Relaxed crystal structures

BaLa2Rh (R3m), relaxed in r2SCAN:
{"group": "R3m", "cell": {"a": 4.286, "c": 30.28}, "sites": [["Ba", "3a", 0, 0, 0], ["La", "3a", 0, 0, 0.218], ["La", "3a", 0, 0, 0.4536], ["Rh", "3a", 0, 0, 0.8364]]}

RuRhB2 (P-6m2), relaxed in r2SCAN:
{"group": "P-6m2", "cell": {"a": 3.33, "c": 4.222}, "sites": [["Ru", "1c", "1/3", "2/3", 0], ["Rh", "1f", "2/3", "1/3", 0.5], ["B", "2g", 0, 0, 0.2346]]}

RhIrB2 (C2/m), relaxed in r2SCAN:
{"group": "C2/m", "cell": {"a": 10.059, "b": 3.419, "c": 5.911, "beta": 125.94}, "sites": [["Ir", "4i", 0.3743, 0, 0.708], ["Rh", "4i", 0.1241, 0, 0.7911], ["B", "2a", 0, 0, 0], ["B", "2d", 0, 0.5, 0.5], ["B", "4i", 0.2505, 0, 0.2542]]}

RhPtB2 (C2/m), relaxed in r2SCAN:
{"group": "C2/m", "cell": {"a": 9.99, "b": 3.525, "c": 6.045, "beta": 127.03}, "sites": [["Pt", "4i", 0.3689, 0, 0.7143], ["Rh", "4i", 0.1269, 0, 0.8076], ["B", "2a", 0, 0, 0], ["B", "2d", 0, 0.5, 0.5], ["B", "4i", 0.2774, 0, 0.2678]]}

ReRhIr2 (Cmcm), relaxed in r2SCAN:
{"group": "Cmcm", "cell": {"a": 5.479, "b": 9.463, "c": 4.352}, "sites": [["Re", "4c", 0, 0.3333, 0.25], ["Rh", "4c", 0, 0.8339, 0.25], ["Ir", "8g", 0.2508, 0.0861, 0.25]]}

PtRhO2 (P63/mmc), relaxed in r2SCAN:
{"group": "P6_3/mmc", "cell": {"a": 3.004, "c": 12.182}, "sites": [["Pt", "2c", "1/3", "2/3", 0.25], ["Rh", "2a", 0, 0, 0], ["O", "4f", "1/3", "2/3", 0.086]]}

RhB (Pnma), relaxed in r2SCAN:
{"group": "Pnma", "cell": {"a": 5.623, "b": 3.332, "c": 4.133}, "sites": [["Rh", "4c", 0.1754, 0.25, 0.1252], ["B", "4c", 0.0263, 0.25, 0.6199]]}

RhIrB2 (Pmma), relaxed in r2SCAN:
{"group": "Pmma", "cell": {"a": 4.086, "b": 3.417, "c": 5.891}, "sites": [["Ir", "2f", 0.25, 0.5, 0.1689], ["Rh", "2e", 0.25, 0, 0.6656], ["B", "2a", 0, 0, 0], ["B", "2d", 0, 0.5, 0.5]]}
